Relaxed structures from a DFT study of Cu on Ge's site at the 90° Shockley partial in Ge (Fd-3m)

They can include metastable forms and reference structures, such as a clean host or a free molecule. Learned potentials proposed many of the starting structures, and made any amorphous part.

The defect in the dipole's cell (CuGe575, charge -2, net moment 1 μB), relaxed in r2SCAN:
576
Lattice="19.6782 -19.7375 0.0104 21.9969 19.7375 -0.0297 0 0 16.0607" pbc="T T T"
Ge 20.501 -16.857 0.014
Ge 22.783 -16.021 0.012
Ge 15.739 -13.561 0.01
Ge 22.694 -13.563 0.008
Ge 18.055 -12.735 0.01
Ge 24.973 -12.697 0.006
Ge 11.011 -10.298 0.012
Ge 18.024 -10.268 0.008
Ge 24.946 -10.256 0.003
Ge 20.345 -9.449 0.006
Ge 20.377 -6.986 0.007
Ge 27.265 -7 -0.006
Ge 15.733 -6.157 0.001
Ge 22.7 -6.163 0.004
Ge 29.571 -6.202 0.012
Ge 8.611 -6.147 0.008
Ge 29.606 -3.765 0.03
Ge 36.291 -3.773 -0.006
Ge 15.836 -3.687 0.002
Ge 22.808 -3.701 0.003
Ge 3.822 -2.88 0.021
Ge 18.209 -2.877 0.002
Ge 25.138 -2.877 -0.002
Ge 18.528 -0.424 0.009
Ge 1.122 0.413 0.035
Ge 20.864 0.415 -0.009
Ge 35.527 2.839 0.005
Ge 7.674 2.917 -0.006
Ge 21.165 2.868 0.002
Ge 14.362 3.02 0.016
Ge 23.518 3.692 0.004
Ge 37.828 3.709 -0.014
Ge 16.665 3.767 0.004
Ge 30.667 6.057 0.012
Ge 16.723 6.204 0.006
Ge 23.62 6.155 -0.001
Ge 33.005 6.936 -0.01
Ge 19.03 7.008 -0.001
Ge 25.966 6.959 0.005
Ge 25.987 9.431 -0.002
Ge 12.157 9.462 -0.013
Ge 19.045 9.457 0.003
Ge 14.453 10.27 0.024
Ge 21.35 10.282 -0.006
Ge 28.32 10.252 0.009
Ge 21.309 12.74 -0.008
Ge 28.288 12.732 -0.006
Ge 16.704 13.526 -0.011
Ge 23.615 13.562 -0.011
Ge 23.515 16.023 -0.011
Ge 18.872 16.839 -0.012
Ge 31.884 -2.906 0.134
Ge 3.489 -0.415 0.083
Ge 7.949 0.448 0.072
Ge 30.695 3.55 0.097
Ge 14.416 12.706 0.061
Ge 13.926 0.642 0.274
Ge 32.264 -0.495 0.655
Ge 11.606 0.649 1.304
Ge 34.656 -0.583 1.739
Ge 11.046 3.002 1.841
Ge 12.197 -6.084 1.942
Ge 12.233 -3.578 1.874
Ge 24.358 0.394 1.94
Ge 8.717 7.07 1.937
Ge 17.039 -16.853 2.019
Ge 19.334 -16.018 2.023
Ge 19.232 -13.561 2.017
Ge 26.126 -13.527 1.998
Ge 14.52 -12.773 2.016
Ge 21.534 -12.737 2.014
Ge 14.515 -10.283 2.009
Ge 21.5 -10.281 2.011
Ge 28.378 -10.246 1.982
Ge 16.848 -9.452 2.018
Ge 30.69 -9.486 2.003
Ge 9.841 -9.442 2.024
Ge 23.801 -9.448 2.012
Ge 30.678 -7.068 2.011
Ge 16.882 -6.975 2.021
Ge 23.828 -7 2.011
Ge 9.844 -6.931 2.011
Ge 19.225 -6.164 2.017
Ge 26.133 -6.185 2.003
Ge 5.029 -3.692 2.034
Ge 19.334 -3.698 2.021
Ge 26.22 -3.741 2.005
Ge 35.17 -2.969 2.008
Ge 21.682 -2.873 2.01
Ge 28.517 -2.942 2.038
Ge 7.351 -2.829 2.043
Ge 14.679 -2.816 1.987
Ge 29.021 -0.547 1.988
Ge 21.981 -0.419 1.991
Ge 17.496 0.424 2.039
Ge 39.347 0.418 1.989
Ge 24.685 2.848 1.994
Ge 4.264 2.885 2.014
Ge 17.726 2.882 2.015
Ge 27.091 3.615 1.993
Ge 34.194 3.581 1.993
Ge 20.05 3.703 2.011
Ge 6.509 3.767 1.98
Ge 13.275 3.899 1.997
Ge 27.148 6.103 1.996
Ge 34.189 6.08 1.99
Ge 20.151 6.162 2.006
Ge 13.301 6.305 2.01
Ge 29.511 6.902 2.035
Ge 15.61 7.041 2.013
Ge 22.474 6.989 2.004
Ge 29.513 9.41 2.011
Ge 15.607 9.47 2.024
Ge 22.501 9.453 2.004
Ge 17.9 10.289 2.008
Ge 24.825 10.273 2.002
Ge 17.853 12.734 2.007
Ge 24.793 12.741 2
Ge 20.142 13.56 2
Ge 27.114 13.576 2.002
Ge 20.035 16.012 1.993
Ge 22.317 16.847 1.992
Ge 22 19.31 2.002
Ge 32.949 -6.228 2.094
Ge 15.181 -0.385 2.084
Ge 4.666 0.433 2.089
Ge 31.871 2.586 2.084
Ge 32.897 -3.794 2.16
Ge 7.082 -0.357 2.197
Cu 31.131 0.371 2.484
Ge 11.742 -0.357 3.608
Ge 35.719 0.358 3.822
Ge 11.129 -2.766 3.909
Ge 38.141 -0.43 3.936
Ge 27.734 0.317 3.901
Ge 9.889 3.855 3.862
Ge 9.875 6.279 3.921
Ge 20.51 -16.852 4.03
Ge 22.789 -16.012 4.031
Ge 15.73 -13.582 4.018
Ge 22.691 -13.561 4.022
Ge 18.048 -12.75 4.023
Ge 24.978 -12.728 4.016
Ge 11.008 -10.31 4.027
Ge 18.023 -10.283 4.02
Ge 24.941 -10.285 4.015
Ge 20.344 -9.461 4.019
Ge 27.233 -9.461 3.999
Ge 13.335 -9.429 4.007
Ge 20.378 -6.998 4.018
Ge 27.238 -7.034 4.011
Ge 13.351 -6.924 3.985
Ge 29.547 -6.291 4.019
Ge 22.697 -6.168 4.016
Ge 8.681 -6.059 4.029
Ge 15.713 -6.129 4.026
Ge 29.572 -3.887 4.026
Ge 36.3 -3.751 4.03
Ge 22.806 -3.71 4.014
Ge 15.79 -3.647 4.034
Ge 8.667 -3.537 4.023
Ge 3.792 -2.889 4.03
Ge 18.186 -2.862 4.029
Ge 25.126 -2.886 4.007
Ge 3.468 -0.425 4.036
Ge 25.393 -0.432 3.976
Ge 1.139 0.422 4.011
Ge 20.881 0.413 4.032
Ge 28.221 2.758 4.02
Ge 35.488 2.836 3.971
Ge 14.298 2.909 3.981
Ge 21.178 2.869 4.013
Ge 7.623 3.015 4.014
Ge 16.611 3.713 4.017
Ge 23.532 3.689 3.999
Ge 37.808 3.685 3.992
Ge 16.701 6.168 4.018
Ge 23.633 6.158 4.004
Ge 32.998 6.919 4.003
Ge 19.012 6.985 4.011
Ge 25.981 6.965 3.997
Ge 12.162 7.075 4.014
Ge 19.034 9.438 4.009
Ge 26.007 9.447 4.002
Ge 12.152 9.494 4.021
Ge 14.46 10.265 4.035
Ge 21.339 10.27 4.01
Ge 28.346 10.285 4.009
Ge 21.299 12.728 4.007
Ge 28.337 12.784 4.003
Ge 16.703 13.542 4.02
Ge 23.603 13.551 4.004
Ge 23.494 16.009 3.998
Ge 18.875 16.855 3.995
Ge 18.507 -0.409 4.086
Ge 14.037 0.446 4.063
Ge 30.681 3.496 4.065
Ge 30.66 6.024 4.065
Ge 14.43 12.691 4.062
Ge 31.769 -2.9 4.19
Ge 8.051 0.626 4.3
Ge 31.17 -0.51 4.682
Ge 10.361 0.64 5.342
Ge 28.92 -0.649 5.794
Ge 39.334 0.407 5.94
Ge 10.925 2.982 5.87
Ge 17.016 -16.864 6.032
Ge 19.319 -16.031 6.037
Ge 19.224 -13.57 6.034
Ge 26.125 -13.512 6.038
Ge 14.549 -12.745 6.025
Ge 21.528 -12.745 6.032
Ge 14.526 -10.266 6.012
Ge 21.492 -10.288 6.03
Ge 28.387 -10.258 6
Ge 23.795 -9.461 6.022
Ge 30.686 -9.458 6.038
Ge 9.837 -9.448 6.033
Ge 16.859 -9.448 6.025
Ge 16.891 -6.978 6.022
Ge 23.815 -7.014 6.025
Ge 30.68 -7.038 6.045
Ge 9.842 -6.942 6.033
Ge 19.232 -6.167 6.024
Ge 26.118 -6.206 6.018
Ge 12.19 -6.091 6.008
Ge 26.18 -3.773 6.022
Ge 5.01 -3.713 6.026
Ge 19.343 -3.705 6.024
Ge 12.22 -3.588 5.985
Ge 28.478 -3.023 6.011
Ge 21.691 -2.875 6.021
Ge 35.151 -2.908 6.028
Ge 7.313 -2.825 6.019
Ge 21.997 -0.423 6.031
Ge 34.856 -0.439 5.958
Ge 24.337 0.412 6
Ge 4.27 2.898 6.027
Ge 17.713 2.875 6.027
Ge 24.66 2.864 6.014
Ge 13.236 3.744 5.997
Ge 20.047 3.696 6.017
Ge 27.043 3.656 5.994
Ge 34.304 3.656 6.019
Ge 6.521 3.791 6.042
Ge 27.126 6.132 6.013
Ge 34.228 6.133 6.007
Ge 13.27 6.19 6.005
Ge 20.149 6.159 6.018
Ge 29.48 6.942 6.03
Ge 8.734 7.048 5.956
Ge 15.576 6.997 6.025
Ge 22.476 6.979 6.012
Ge 15.59 9.44 6.038
Ge 22.5 9.443 6.014
Ge 29.501 9.436 6.024
Ge 17.893 10.255 6.017
Ge 24.824 10.259 6.011
Ge 17.857 12.699 6.01
Ge 24.787 12.727 6.008
Ge 20.139 13.559 6.011
Ge 27.105 13.557 6.008
Ge 20.041 16.018 6.004
Ge 22.326 16.85 6.006
Ge 22.025 19.318 5.982
Ge 32.972 -6.243 6.082
Ge 32.926 -3.818 6.12
Ge 14.633 -2.814 6.067
Ge 6.802 -0.386 6.127
Ge 4.498 0.43 6.066
Ge 17.326 0.43 6.095
Ge 31.99 2.77 6.123
Ge 14.898 -0.346 6.202
Ge 32.562 0.348 6.462
Ge 10.227 -0.39 7.621
Ge 10.847 -2.803 7.915
Ge 27.925 0.332 7.86
Ge 36.022 0.375 7.928
Ge 9.892 3.841 7.911
Ge 20.505 -16.856 8.044
Ge 22.786 -16.019 8.043
Ge 15.733 -13.568 8.039
Ge 22.697 -13.561 8.039
Ge 18.051 -12.739 8.042
Ge 24.976 -12.694 8.037
Ge 11.006 -10.303 8.044
Ge 18.021 -10.271 8.038
Ge 24.95 -10.251 8.033
Ge 13.342 -9.457 8.022
Ge 20.343 -9.451 8.037
Ge 27.251 -9.432 8.009
Ge 13.375 -6.968 7.999
Ge 20.374 -6.988 8.038
Ge 27.271 -6.992 8.024
Ge 15.73 -6.16 8.031
Ge 22.698 -6.163 8.034
Ge 29.578 -6.189 8.049
Ge 8.609 -6.146 8.037
Ge 36.309 -3.789 8.007
Ge 8.524 -3.67 8.028
Ge 15.833 -3.689 8.032
Ge 22.804 -3.701 8.036
Ge 3.821 -2.88 8.049
Ge 18.206 -2.878 8.032
Ge 25.135 -2.878 8.025
Ge 18.527 -0.425 8.039
Ge 25.51 -0.431 7.966
Ge 38.329 -0.432 7.989
Ge 20.864 0.415 8.017
Ge 28.213 2.8 7.985
Ge 35.519 2.816 8.028
Ge 7.675 2.917 8.024
Ge 21.165 2.869 8.029
Ge 14.363 3.019 8.046
Ge 23.517 3.693 8.023
Ge 37.821 3.703 8.024
Ge 16.666 3.767 8.032
Ge 30.647 6.078 8.036
Ge 16.724 6.205 8.033
Ge 23.618 6.156 8.026
Ge 9.868 6.263 7.965
Ge 32.997 6.927 8.013
Ge 12.167 7.038 8.008
Ge 19.031 7.008 8.027
Ge 25.963 6.959 8.023
Ge 25.986 9.432 8.024
Ge 12.16 9.458 8.015
Ge 19.045 9.457 8.028
Ge 14.458 10.263 8.049
Ge 21.351 10.281 8.021
Ge 28.318 10.253 8.032
Ge 21.308 12.739 8.018
Ge 28.286 12.733 8.023
Ge 16.714 13.514 8.014
Ge 23.615 13.56 8.017
Ge 23.514 16.022 8.015
Ge 18.884 16.837 8.014
Ge 29.61 -3.744 8.055
Ge 3.491 -0.415 8.11
Ge 1.125 0.413 8.059
Ge 7.948 0.448 8.102
Ge 30.629 3.575 8.051
Ge 14.425 12.697 8.079
Ge 31.92 -2.971 8.181
Ge 13.926 0.642 8.304
Ge 32.493 -0.635 8.741
Ge 11.606 0.649 9.334
Ge 34.795 -0.626 9.781
Ge 12.232 -3.578 9.904
Ge 11.046 3.001 9.87
Ge 17.046 -16.854 10.049
Ge 19.236 -13.558 10.046
Ge 26.127 -13.529 10.028
Ge 14.502 -12.799 10.046
Ge 21.538 -12.733 10.044
Ge 14.5 -10.301 10.039
Ge 21.504 -10.275 10.041
Ge 28.379 -10.249 10.012
Ge 16.838 -9.465 10.048
Ge 30.693 -9.494 10.032
Ge 23.807 -9.439 10.042
Ge 30.683 -7.076 10.039
Ge 23.835 -6.987 10.041
Ge 9.841 -6.929 10.04
Ge 19.218 -6.17 10.047
Ge 26.145 -6.169 10.033
Ge 12.195 -6.083 9.972
Ge 26.235 -3.715 10.036
Ge 35.218 -3.019 10.044
Ge 21.675 -2.875 10.041
Ge 14.677 -2.816 10.017
Ge 28.796 -0.452 9.993
Ge 21.966 -0.419 10.025
Ge 24.337 0.402 9.975
Ge 39.368 0.419 10.016
Ge 4.266 2.885 10.044
Ge 17.727 2.883 10.045
Ge 24.666 2.856 10.026
Ge 34.169 3.522 10.027
Ge 27.064 3.636 10.021
Ge 20.053 3.704 10.041
Ge 6.51 3.767 10.01
Ge 13.276 3.898 10.026
Ge 34.157 6.046 10.02
Ge 27.133 6.118 10.027
Ge 20.151 6.163 10.037
Ge 13.303 6.303 10.039
Ge 15.612 7.038 10.042
Ge 22.474 6.989 10.034
Ge 8.718 7.067 9.967
Ge 29.506 9.422 10.041
Ge 22.5 9.453 10.033
Ge 17.903 10.284 10.038
Ge 24.824 10.27 10.031
Ge 17.859 12.728 10.036
Ge 24.791 12.74 10.03
Ge 20.147 13.557 10.03
Ge 27.111 13.577 10.031
Ge 20.042 16.008 10.022
Ge 22.323 16.845 10.022
Ge 22.015 19.309 10.031
Ge 19.339 -16.016 10.053
Ge 9.838 -9.44 10.053
Ge 16.874 -6.984 10.051
Ge 32.969 -6.277 10.13
Ge 5.026 -3.691 10.063
Ge 19.326 -3.702 10.051
Ge 28.548 -2.915 10.072
Ge 7.349 -2.829 10.072
Ge 15.181 -0.384 10.114
Ge 4.665 0.432 10.119
Ge 17.496 0.425 10.069
Ge 31.703 2.759 10.136
Ge 29.495 6.918 10.061
Ge 15.611 9.466 10.053
Ge 32.95 -3.855 10.186
Ge 7.08 -0.358 10.227
Ge 31.088 0.35 10.448
Ge 11.743 -0.357 11.638
Ge 11.127 -2.764 11.939
Ge 35.777 0.355 11.87
Ge 9.889 3.852 11.892
Ge 15.728 -13.584 12.049
Ge 24.979 -12.729 12.046
Ge 24.941 -10.285 12.044
Ge 20.343 -9.46 12.048
Ge 27.233 -9.465 12.027
Ge 13.333 -9.43 12.038
Ge 20.377 -6.998 12.048
Ge 27.234 -7.038 12.04
Ge 13.349 -6.925 12.014
Ge 29.544 -6.306 12.043
Ge 22.696 -6.166 12.047
Ge 22.802 -3.708 12.043
Ge 25.124 -2.885 12.04
Ge 25.355 -0.427 12.021
Ge 38.182 -0.433 11.97
Ge 1.141 0.421 12.046
Ge 27.674 0.37 11.985
Ge 35.489 2.826 12.01
Ge 14.299 2.909 12.011
Ge 21.177 2.87 12.048
Ge 7.623 3.013 12.044
Ge 16.612 3.714 12.048
Ge 23.531 3.691 12.041
Ge 37.809 3.685 12.016
Ge 23.629 6.16 12.039
Ge 9.875 6.276 11.951
Ge 32.999 6.921 12.04
Ge 19.012 6.986 12.043
Ge 25.978 6.966 12.039
Ge 12.163 7.07 12.044
Ge 19.035 9.439 12.043
Ge 26.004 9.449 12.036
Ge 21.34 10.269 12.042
Ge 28.342 10.29 12.043
Ge 21.299 12.728 12.04
Ge 28.334 12.788 12.033
Ge 23.604 13.549 12.036
Ge 23.495 16.008 12.031
Ge 18.892 16.849 12.032
Ge 20.513 -16.852 12.059
Ge 22.792 -16.012 12.06
Ge 22.693 -13.561 12.052
Ge 18.048 -12.751 12.051
Ge 11.005 -10.307 12.055
Ge 18.022 -10.284 12.05
Ge 8.679 -6.057 12.059
Ge 15.712 -6.13 12.056
Ge 29.566 -3.901 12.058
Ge 36.324 -3.77 12.08
Ge 15.787 -3.648 12.064
Ge 8.665 -3.536 12.053
Ge 3.793 -2.89 12.062
Ge 18.182 -2.863 12.06
Ge 3.469 -0.425 12.068
Ge 18.503 -0.409 12.118
Ge 14.038 0.447 12.093
Ge 20.877 0.415 12.07
Ge 28.173 2.805 12.07
Ge 30.643 6.079 12.105
Ge 16.701 6.169 12.05
Ge 12.155 9.488 12.05
Ge 14.467 10.248 12.07
Ge 14.444 12.67 12.106
Ge 16.714 13.526 12.057
Ge 31.796 -3.003 12.205
Ge 30.616 3.577 12.174
Ge 8.049 0.624 12.33
Ge 31.224 -0.651 12.736
Ge 10.36 0.639 13.373
Ge 28.92 -0.647 13.806
Ge 10.925 2.981 13.901
Ge 14.528 -10.263 14.043
Ge 28.385 -10.26 14.03
Ge 26.12 -6.205 14.047
Ge 12.19 -6.09 14.038
Ge 12.219 -3.587 14.014
Ge 28.485 -3.03 14.044
Ge 7.312 -2.825 14.05
Ge 34.89 -0.443 13.983
Ge 39.337 0.409 13.988
Ge 13.236 3.743 14.028
Ge 34.232 6.14 14.043
Ge 13.27 6.189 14.037
Ge 8.733 7.045 13.985
Ge 22.475 6.979 14.048
Ge 22.5 9.443 14.047
Ge 24.824 10.259 14.046
Ge 24.786 12.728 14.041
Ge 20.14 13.558 14.047
Ge 27.105 13.557 14.041
Ge 20.044 16.017 14.046
Ge 22.329 16.849 14.042
Ge 22.026 19.317 14.019
Ge 17.019 -16.862 14.06
Ge 19.321 -16.03 14.063
Ge 19.226 -13.569 14.063
Ge 26.124 -13.513 14.068
Ge 14.553 -12.742 14.056
Ge 21.529 -12.744 14.061
Ge 21.493 -10.286 14.059
Ge 23.796 -9.459 14.052
Ge 30.686 -9.464 14.064
Ge 9.838 -9.445 14.066
Ge 16.86 -9.447 14.055
Ge 16.891 -6.977 14.052
Ge 23.816 -7.011 14.054
Ge 30.678 -7.045 14.073
Ge 9.842 -6.94 14.062
Ge 32.972 -6.254 14.115
Ge 19.233 -6.166 14.054
Ge 26.182 -3.769 14.052
Ge 5.01 -3.714 14.059
Ge 19.343 -3.704 14.053
Ge 21.69 -2.875 14.053
Ge 35.149 -2.914 14.059
Ge 14.632 -2.814 14.098
Ge 21.997 -0.423 14.067
Ge 4.497 0.429 14.099
Ge 17.323 0.43 14.127
Ge 24.339 0.412 14.062
Ge 4.27 2.897 14.058
Ge 17.712 2.875 14.059
Ge 24.66 2.865 14.06
Ge 20.046 3.697 14.052
Ge 27.044 3.657 14.079
Ge 34.311 3.665 14.052
Ge 6.52 3.79 14.072
Ge 27.126 6.134 14.058
Ge 20.148 6.16 14.051
Ge 15.576 6.995 14.06
Ge 29.477 6.952 14.09
Ge 15.591 9.437 14.078
Ge 29.5 9.443 14.058
Ge 17.893 10.254 14.053
Ge 17.858 12.698 14.054
Ge 32.926 -3.832 14.182
Ge 6.801 -0.386 14.16
Ge 14.897 -0.345 14.233
Ge 31.989 2.801 14.157
Ge 32.612 0.388 14.42
Ge 10.229 -0.391 15.652
Ge 10.849 -2.804 15.946
Ge 9.891 3.842 15.942
Ge 27.247 -9.437 16.037
Ge 13.378 -6.964 16.029
Ge 25.561 -0.436 16.002
Ge 38.3 -0.432 16.026
Ge 28.014 0.288 15.964
Ge 35.986 0.385 15.99
Ge 28.272 2.769 16.038
Ge 9.867 6.264 15.996
Ge 12.165 7.04 16.039
Ge 13.347 -9.452 16.053
Ge 8.525 -3.67 16.058
